Relaxed structures: Fm-3m LiF(100) on P4/nmm PrOI(001)

9 cells of LiF(100) on 4 of PrOI(001), with [01-1] along [100]; the film is strained by −2.4% and −2.4% in the plane and +1.9% along its normal. The learned potential PET-MAD placed the film on the substrate, for up to three pairs of terminations. DFT then relaxed up to 6 Å on each side of the interface, with the rest of the substrate held and the rest of the film rigid, and the same atoms of each slab alone.

The interface (81 F, 16 I, 81 Li, 16 O and 16 Pr atoms), relaxed in r2SCAN+rVV10:
210
Lattice="8.2093 0 0 0 8.2093 0 0 0 48" pbc="T T F"
I 2.054 4.103 6.514
I 6.159 4.103 6.514
I 2.054 8.208 6.514
I 6.159 8.208 6.514
Pr 0.004 2.047 8.451
Pr 4.108 2.047 8.451
Pr 0.004 6.152 8.451
Pr 4.108 6.152 8.451
O 2.055 2.049 9.658
O 6.16 2.049 9.658
O 0.004 4.103 9.659
O 4.109 4.103 9.659
O 2.055 6.154 9.658
O 6.16 6.154 9.658
O 0.004 8.208 9.659
O 4.109 8.208 9.659
Pr 2.052 0 10.876
Pr 6.157 0 10.876
Pr 2.052 4.105 10.876
Pr 6.157 4.105 10.876
I 0 2.052 12.755
I 4.105 2.052 12.755
I 0 6.157 12.755
I 4.105 6.157 12.755
I 2.052 0 15.876
I 6.157 0 15.876
I 2.052 4.105 15.876
I 6.157 4.105 15.876
Pr 0 2.052 17.755
Pr 4.105 2.052 17.755
Pr 0 6.157 17.755
Pr 4.105 6.157 17.755
O 4.106 0 18.932
O 8.208 0 18.932
O 2.052 2.053 18.932
O 6.157 2.053 18.936
O 4.106 4.105 18.936
O 8.208 4.105 18.936
O 2.052 6.156 18.932
O 6.157 6.156 18.936
Pr 2.052 0 20.117
Pr 6.157 0 20.118
Pr 2.052 4.105 20.118
Pr 6.157 4.105 20.119
I 0.007 2.045 22.002
I 4.098 2.045 22.002
I 0.007 6.164 22.002
I 4.098 6.164 22.002
F 2.051 2.732 25.236
F 2.051 5.461 25.236
F 2.051 8.201 25.214
F 4.791 8.201 25.236
F 7.52 8.201 25.236
Li 0.682 1.361 25.298
Li 3.42 1.361 25.297
Li 6.156 1.361 25.323
F 4.794 2.734 25.281
F 7.518 2.734 25.281
Li 0.682 4.096 25.323
Li 3.42 4.096 25.323
Li 6.156 4.096 25.344
F 4.793 5.458 25.28
F 7.518 5.458 25.28
Li 0.682 6.832 25.297
Li 3.42 6.832 25.297
Li 6.156 6.832 25.323
F 0.686 1.357 27.288
F 3.416 1.357 27.288
F 6.156 1.356 27.3
Li 2.051 2.726 27.29
Li 4.786 2.727 27.296
Li 7.525 2.727 27.296
F 0.687 4.096 27.299
F 3.415 4.096 27.299
F 6.156 4.096 27.314
Li 2.051 5.467 27.288
Li 4.787 5.466 27.296
Li 7.525 5.466 27.296
F 0.686 6.836 27.288
F 3.416 6.836 27.288
F 6.156 6.837 27.299
Li 2.051 8.201 27.285
Li 4.785 8.201 27.289
Li 7.526 8.201 27.289
Li 0.683 1.359 29.323
Li 3.418 1.359 29.323
Li 6.156 1.359 29.321
F 2.051 2.726 29.316
F 4.786 2.727 29.318
F 7.525 2.727 29.318
Li 0.684 4.096 29.322
Li 3.418 4.097 29.322
Li 6.155 4.096 29.323
F 2.051 5.466 29.316
F 4.786 5.466 29.318
F 7.525 5.466 29.318
Li 0.684 6.833 29.322
Li 3.418 6.833 29.321
Li 6.155 6.834 29.323
F 2.051 8.201 29.315
F 4.786 8.201 29.316
F 7.525 8.201 29.316
F 0.683 1.36 31.343
F 3.419 1.36 31.343
F 6.155 1.36 31.343
Li 2.051 2.728 31.343
Li 4.787 2.728 31.343
Li 7.524 2.728 31.343
F 0.683 4.096 31.343
F 3.419 4.096 31.343
F 6.155 4.096 31.343
Li 2.051 5.464 31.343
Li 4.787 5.464 31.343
Li 7.524 5.464 31.343
F 0.683 6.833 31.343
F 3.419 6.833 31.343
F 6.155 6.833 31.343
Li 2.051 8.201 31.343
Li 4.787 8.201 31.343
Li 7.524 8.201 31.343
Li 0.683 1.36 33.365
Li 3.419 1.36 33.365
Li 6.155 1.36 33.365
F 2.051 2.728 33.365
F 4.787 2.728 33.365
F 7.524 2.728 33.365
Li 0.683 4.096 33.365
Li 3.419 4.096 33.365
Li 6.155 4.096 33.365
F 2.051 5.464 33.365
F 4.787 5.464 33.365
F 7.524 5.464 33.365
Li 0.683 6.833 33.365
Li 3.419 6.833 33.365
Li 6.155 6.833 33.365
F 2.051 8.201 33.365
F 4.787 8.201 33.365
F 7.524 8.201 33.365
F 0.683 1.36 35.386
F 3.419 1.36 35.386
F 6.155 1.36 35.386
Li 2.051 2.728 35.386
Li 4.787 2.728 35.386
Li 7.524 2.728 35.386
F 0.683 4.096 35.386
F 3.419 4.096 35.386
F 6.155 4.096 35.386
Li 2.051 5.464 35.386
Li 4.787 5.464 35.386
Li 7.524 5.464 35.386
F 0.683 6.833 35.386
F 3.419 6.833 35.386
F 6.155 6.833 35.386
Li 2.051 8.201 35.386
Li 4.787 8.201 35.386
Li 7.524 8.201 35.386
Li 0.683 1.36 37.408
Li 3.419 1.36 37.408
Li 6.155 1.36 37.408
F 2.051 2.728 37.408
F 4.787 2.728 37.408
F 7.524 2.728 37.408
Li 0.683 4.096 37.408
Li 3.419 4.096 37.408
Li 6.155 4.096 37.408
F 2.051 5.464 37.408
F 4.787 5.464 37.408
F 7.524 5.464 37.408
Li 0.683 6.833 37.408
Li 3.419 6.833 37.408
Li 6.155 6.833 37.408
F 2.051 8.201 37.408
F 4.787 8.201 37.408
F 7.524 8.201 37.408
F 0.685 1.359 39.435
F 3.422 1.359 39.435
F 6.158 1.359 39.435
Li 2.054 2.728 39.442
Li 4.791 2.728 39.442
Li 7.527 2.728 39.442
F 0.685 4.096 39.435
F 3.422 4.096 39.435
F 6.158 4.096 39.435
Li 2.054 5.465 39.442
Li 4.791 5.465 39.442
Li 7.527 5.465 39.442
F 0.685 6.832 39.435
F 3.422 6.832 39.435
F 6.158 6.832 39.435
Li 2.054 8.201 39.442
Li 4.791 8.201 39.442
Li 7.527 8.201 39.442
Li 0.685 1.357 41.411
Li 3.422 1.357 41.411
Li 6.158 1.357 41.411
Li 0.685 4.094 41.411
Li 3.422 4.094 41.411
Li 6.158 4.094 41.411
Li 0.685 6.83 41.411
Li 3.422 6.83 41.411
Li 6.158 6.83 41.411
F 2.055 2.728 41.493
F 4.792 2.728 41.493
F 7.528 2.728 41.493
F 2.055 5.464 41.493
F 4.792 5.464 41.493
F 7.528 5.464 41.493
F 2.055 8.201 41.493
F 4.792 8.201 41.493
F 7.528 8.201 41.493

The strained slab of Fm-3m LiF(100) alone (81 F and 81 Li atoms), relaxed in r2SCAN+rVV10:
162
Lattice="8.2093 0 0 0 8.2093 0 0 0 30.24" pbc="T T F"
F 2.051 2.728 7.007
F 4.787 2.728 7.006
F 7.524 2.728 7.006
F 2.051 5.464 7.006
F 4.787 5.464 7.006
F 7.524 5.464 7.007
F 2.051 8.201 7.006
F 4.787 8.201 7.007
F 7.524 8.2 7.007
Li 0.682 1.359 7.065
Li 3.418 1.36 7.064
Li 6.155 1.36 7.065
Li 0.683 4.096 7.065
Li 3.419 4.096 7.064
Li 6.155 4.096 7.064
Li 0.683 6.832 7.064
Li 3.419 6.832 7.065
Li 6.156 6.832 7.066
Li 2.05 2.728 9.04
Li 4.786 2.728 9.041
Li 7.522 2.728 9.041
Li 2.05 5.465 9.041
Li 4.786 5.464 9.041
Li 7.523 5.464 9.04
Li 2.05 8.201 9.042
Li 4.787 8.2 9.038
Li 7.523 8.201 9.041
F 0.682 1.36 9.052
F 3.418 1.36 9.052
F 6.155 1.36 9.052
F 0.682 4.096 9.052
F 3.418 4.096 9.052
F 6.155 4.096 9.052
F 0.682 6.833 9.052
F 3.419 6.833 9.052
F 6.155 6.832 9.052
Li 0.681 1.36 11.076
Li 3.418 1.36 11.075
Li 6.154 1.36 11.076
F 2.05 2.728 11.075
F 4.786 2.728 11.075
F 7.522 2.728 11.075
Li 0.681 4.096 11.076
Li 3.417 4.096 11.076
Li 6.154 4.096 11.076
F 2.05 5.465 11.075
F 4.786 5.465 11.075
F 7.522 5.465 11.075
Li 0.68 6.833 11.076
Li 3.418 6.833 11.076
Li 6.154 6.833 11.075
F 2.05 8.201 11.075
F 4.786 8.201 11.075
F 7.522 8.201 11.075
F 0.68 1.36 13.099
F 3.417 1.36 13.099
F 6.153 1.36 13.099
Li 2.049 2.728 13.099
Li 4.785 2.728 13.099
Li 7.521 2.728 13.099
F 0.68 4.097 13.099
F 3.417 4.097 13.099
F 6.153 4.097 13.099
Li 2.049 5.465 13.099
Li 4.785 5.465 13.099
Li 7.521 5.465 13.099
F 0.68 6.833 13.099
F 3.417 6.833 13.099
F 6.153 6.833 13.099
Li 2.049 8.201 13.099
Li 4.785 8.201 13.099
Li 7.521 8.201 13.099
Li 0.68 1.36 15.121
Li 3.417 1.36 15.121
Li 6.153 1.36 15.121
F 2.049 2.728 15.121
F 4.785 2.728 15.121
F 7.521 2.728 15.121
Li 0.68 4.097 15.121
Li 3.417 4.097 15.121
Li 6.153 4.097 15.121
F 2.049 5.465 15.121
F 4.785 5.465 15.121
F 7.521 5.465 15.121
Li 0.68 6.833 15.121
Li 3.417 6.833 15.121
Li 6.153 6.833 15.121
F 2.049 8.201 15.121
F 4.785 8.201 15.121
F 7.521 8.201 15.121
F 0.68 1.36 17.143
F 3.417 1.36 17.143
F 6.153 1.36 17.143
Li 2.049 2.728 17.143
Li 4.785 2.728 17.143
Li 7.521 2.728 17.143
F 0.68 4.097 17.143
F 3.417 4.097 17.143
F 6.153 4.097 17.143
Li 2.049 5.465 17.143
Li 4.785 5.465 17.143
Li 7.521 5.465 17.143
F 0.68 6.833 17.143
F 3.417 6.833 17.143
F 6.153 6.833 17.143
Li 2.049 8.201 17.143
Li 4.785 8.201 17.143
Li 7.521 8.201 17.143
Li 0.68 1.36 19.164
Li 3.417 1.36 19.164
Li 6.153 1.36 19.164
F 2.049 2.728 19.164
F 4.785 2.728 19.164
F 7.521 2.728 19.164
Li 0.68 4.097 19.164
Li 3.417 4.097 19.164
Li 6.153 4.097 19.164
F 2.049 5.465 19.164
F 4.785 5.465 19.164
F 7.521 5.465 19.164
Li 0.68 6.833 19.164
Li 3.417 6.833 19.164
Li 6.153 6.833 19.164
F 2.049 8.201 19.164
F 4.785 8.201 19.164
F 7.521 8.201 19.164
F 0.683 1.36 21.192
F 3.42 1.36 21.192
F 6.156 1.36 21.192
Li 2.052 2.729 21.198
Li 4.788 2.729 21.198
Li 7.525 2.729 21.198
F 0.683 4.096 21.192
F 3.42 4.096 21.192
F 6.156 4.096 21.192
Li 2.052 5.465 21.198
Li 4.788 5.465 21.198
Li 7.525 5.465 21.198
F 0.683 6.833 21.192
F 3.42 6.833 21.192
F 6.156 6.833 21.192
Li 2.052 8.202 21.198
Li 4.788 8.202 21.198
Li 7.525 8.202 21.198
Li 0.683 1.358 23.168
Li 3.419 1.358 23.168
Li 6.156 1.358 23.168
F 2.053 2.728 23.25
F 4.789 2.728 23.25
F 7.526 2.728 23.25
Li 0.683 4.094 23.168
Li 3.419 4.094 23.168
Li 6.156 4.094 23.168
F 2.053 5.465 23.25
F 4.789 5.465 23.25
F 7.526 5.465 23.25
Li 0.683 6.831 23.168
Li 3.419 6.831 23.168
Li 6.156 6.831 23.168
F 2.053 8.201 23.25
F 4.789 8.201 23.25
F 7.526 8.201 23.25
